Relaxed crystal structures

Tl2BaCr2O8 (R-3m), relaxed in r2SCAN:
{"group": "R-3m", "cell": {"a": 5.758, "c": 22.205}, "sites": [["Tl", "6c", 0, 0, 0.2007], ["Ba", "3a", 0, 0, 0], ["Cr", "6c", 0, 0, 0.403], ["O", "6c", 0, 0, 0.3293], ["O", "18h", 0.1556, 0.8444, 0.5724]]}

Ba2CaCrO6 (Fm-3m), relaxed in r2SCAN:
{"group": "Fm-3m", "cell": {"a": 8.208}, "sites": [["Ba", "8c", 0.25, 0.25, 0.25], ["Ca", "4b", 0.5, 0.5, 0.5], ["Cr", "4a", 0, 0, 0], ["O", "24e", 0.2232, 0, 0]]}

CdCrO4 (Cmcm), relaxed in r2SCAN:
{"group": "Cmcm", "cell": {"a": 5.678, "b": 8.698, "c": 6.963}, "sites": [["Cd", "4a", 0, 0, 0], ["Cr", "4c", 0, 0.361, 0.25], ["O", "8f", 0, 0.2555, 0.0596], ["O", "8g", 0.2424, 0.4709, 0.25]]}

In2CrGeO8 (Amm2), relaxed in r2SCAN:
{"group": "Amm2", "cell": {"a": 6.784, "b": 5.635, "c": 8.333}, "sites": [["In", "4c", 0.2611, 0, 0], ["Cr", "2a", 0, 0, 0.3735], ["Ge", "2b", 0.5, 0, 0.6561], ["O", "4c", 0.1929, 0, 0.262], ["O", "4c", 0.2763, 0, 0.7553], ["O", "4d", 0, 0.25, 0.4864], ["O", "4e", 0.5, 0.2563, 0.5318]]}

Ga2CrGeO8 (Amm2), relaxed in r2SCAN:
{"group": "Amm2", "cell": {"a": 6.148, "b": 5.463, "c": 8.046}, "sites": [["Ga", "4c", 0.2622, 0, 0], ["Cr", "2a", 0, 0, 0.3731], ["Ge", "2b", 0.5, 0, 0.6623], ["O", "4c", 0.2096, 0, 0.255], ["O", "4c", 0.2602, 0, 0.7718], ["O", "4d", 0, 0.2572, 0.4932], ["O", "4e", 0.5, 0.265, 0.5327]]}

In2CrSiO8 (Amm2), relaxed in r2SCAN:
{"group": "Amm2", "cell": {"a": 6.755, "b": 5.522, "c": 8.299}, "sites": [["In", "4c", 0.2653, 0, 0], ["Cr", "2a", 0, 0, 0.3727], ["Si", "2b", 0.5, 0, 0.6569], ["O", "4c", 0.1941, 0, 0.2619], ["O", "4c", 0.2956, 0, 0.7564], ["O", "4d", 0, 0.253, 0.4872], ["O", "4e", 0.5, 0.2456, 0.5416]]}

In2CrGeO8 (Amm2), relaxed in PBE:
{"group": "Amm2", "cell": {"a": 6.902, "b": 5.689, "c": 8.52}, "sites": [["In", "4c", 0.2624, 0, 0], ["Cr", "2a", 0, 0, 0.3695], ["Ge", "2b", 0.5, 0, 0.6601], ["O", "4c", 0.1907, 0, 0.2589], ["O", "4c", 0.2776, 0, 0.7585], ["O", "4d", 0, 0.2491, 0.4817], ["O", "4e", 0.5, 0.2558, 0.5348]]}

CaCrO4 (I41/a), relaxed in r2SCAN:
{"group": "I4_1/a", "origin": 2, "cell": {"a": 5.034, "c": 11.66}, "sites": [["Ca", "4b", 0, 0.25, 0.625], ["Cr", "4a", 0, 0.25, 0.125], ["O", "16f", 0.123, 0.0062, 0.2025]]}
